Relaxed structures from a DFT study of the reaction MoO2Cl2 → MoO2Cl* + Cl* (dissociative adsorption) on bare anatase TiO2(101)

They can include metastable forms and reference structures, such as a clean host or a free molecule. Learned potentials proposed many of the starting structures, and made any amorphous part.

A slab (Cl2MoO98Ti48), relaxed in r2SCAN+rVV10 with the first 36 atoms held:
149
Lattice="11.3252 0 0 0 10.2475 0 0 0 30" pbc="T T F"
O 3.773 1.525 6
O 7.548 1.525 6
O 11.323 1.525 6
O 1.886 6.649 6
O 5.661 6.649 6
O 9.436 6.649 6
O 1.886 3.627 6.66
O 5.661 3.627 6.66
O 9.436 3.627 6.66
O 3.773 8.751 6.66
O 7.548 8.751 6.66
O 11.323 8.751 6.66
Ti 3.774 3.12 6.878
Ti 7.549 3.12 6.878
Ti 11.324 3.12 6.878
Ti 1.886 8.243 6.878
Ti 5.661 8.243 6.878
Ti 9.436 8.243 6.878
Ti 3.773 0.345 7.408
Ti 7.548 0.345 7.408
Ti 11.323 0.345 7.408
O 3.773 5.083 7.402
O 7.548 5.083 7.402
O 11.324 5.083 7.402
Ti 1.885 5.469 7.408
Ti 5.66 5.469 7.408
Ti 9.435 5.469 7.408
O 1.886 10.207 7.402
O 5.661 10.207 7.402
O 9.436 10.207 7.402
O 3.774 2.171 8.378
O 7.549 2.171 8.378
O 11.324 2.171 8.378
O 1.886 7.295 8.378
O 5.661 7.295 8.378
O 9.436 7.295 8.378
O 5.66 5.043 9.449
O 9.437 5.044 9.45
O 1.887 5.039 9.454
O 3.773 10.163 9.461
O 7.55 10.164 9.452
O 11.323 10.161 9.467
Ti 3.779 1.665 10.32
Ti 7.549 1.672 10.32
Ti 11.319 1.653 10.319
Ti 1.885 6.796 10.293
Ti 5.662 6.801 10.317
Ti 9.438 6.8 10.318
O 1.886 2.067 10.368
O 5.661 2.071 10.371
O 9.437 2.069 10.373
O 0.002 7.198 10.375
O 3.769 7.198 10.373
O 7.549 7.201 10.367
O -0.001 3.565 10.937
O 3.773 3.565 10.942
O 7.549 3.566 10.945
Ti 1.883 3.921 11.003
Ti 5.66 3.955 10.991
Ti 9.44 3.952 10.991
O 1.886 8.687 10.955
O 5.659 8.691 10.952
O 9.439 8.69 10.956
Ti 0.001 9.07 11.037
Ti 3.769 9.074 11.014
Ti 7.549 9.078 10.997
O 7.547 0.615 11.841
O 1.88 5.733 11.833
O 5.663 5.743 11.836
O 9.438 5.744 11.839
O 0.01 0.618 11.859
O 3.763 0.62 11.854
O 1.882 3.524 12.986
O 5.645 3.55 12.957
O 9.458 3.548 12.952
O -0.001 8.663 12.999
O 3.771 8.668 12.978
O 7.551 8.668 12.967
Ti 1.883 5.358 13.716
Ti 3.785 0.205 13.817
Ti 7.549 0.211 13.812
Ti 11.314 0.186 13.822
Ti 5.662 5.345 13.802
Ti 9.436 5.346 13.8
O 3.769 5.734 13.841
O 7.548 5.736 13.844
O 1.885 0.603 13.901
O 5.657 0.598 13.863
O 9.441 0.598 13.86
O 0.002 5.726 13.867
O 7.548 2.098 14.394
O 0.001 2.083 14.492
O 3.774 2.081 14.486
Ti 5.662 2.5 14.488
Ti 9.435 2.494 14.481
O 1.885 7.209 14.454
O 5.659 7.214 14.451
O 9.439 7.208 14.471
Ti 3.77 7.602 14.523
Ti 7.549 7.62 14.501
Ti 1.881 2.441 14.559
Ti 0.003 7.591 14.587
O 1.904 4.299 15.314
O 5.657 4.267 15.336
O 9.415 4.261 15.327
O 7.553 9.386 15.348
O 3.77 9.376 15.356
O 11.322 9.38 15.372
O 5.73 2.042 16.428
O 9.37 2.039 16.419
O 7.535 7.151 16.445
O 3.774 7.144 16.467
O 0.016 7.155 16.517
O 1.892 2.126 16.601
Ti 1.884 3.951 17.13
O 11.318 4.315 17.293
Ti 5.656 3.874 17.383
Ti 9.453 3.891 17.358
O 3.772 4.272 17.362
O 7.545 4.266 17.376
Ti 3.819 9.007 17.372
Ti 7.553 8.974 17.41
Ti 11.277 8.972 17.387
O 1.881 9.449 17.414
O 5.676 9.373 17.371
O 9.425 9.366 17.383
Ti 5.683 1.103 17.934
Ti 9.418 1.113 17.931
Ti 7.539 6.203 17.949
Ti 3.79 6.233 18.022
O 3.815 0.626 18.055
O 11.28 0.624 18.07
Ti 11.292 6.213 18.15
O 7.552 0.57 18.188
Ti 1.868 0.916 18.181
O 1.909 5.696 18.177
O 5.664 5.706 18.176
O 9.415 5.719 18.156
O 5.642 2.706 18.797
O 9.485 2.723 18.779
O 7.543 7.813 18.817
O 3.792 7.878 18.807
O 11.303 7.883 18.857
O 1.759 3.009 18.983
O 0.143 5.232 20.037
Mo 1.546 4.229 20.312
Cl 1.914 0.41 20.375
Cl 3.535 5.3 20.732
O 1.242 3.386 21.717
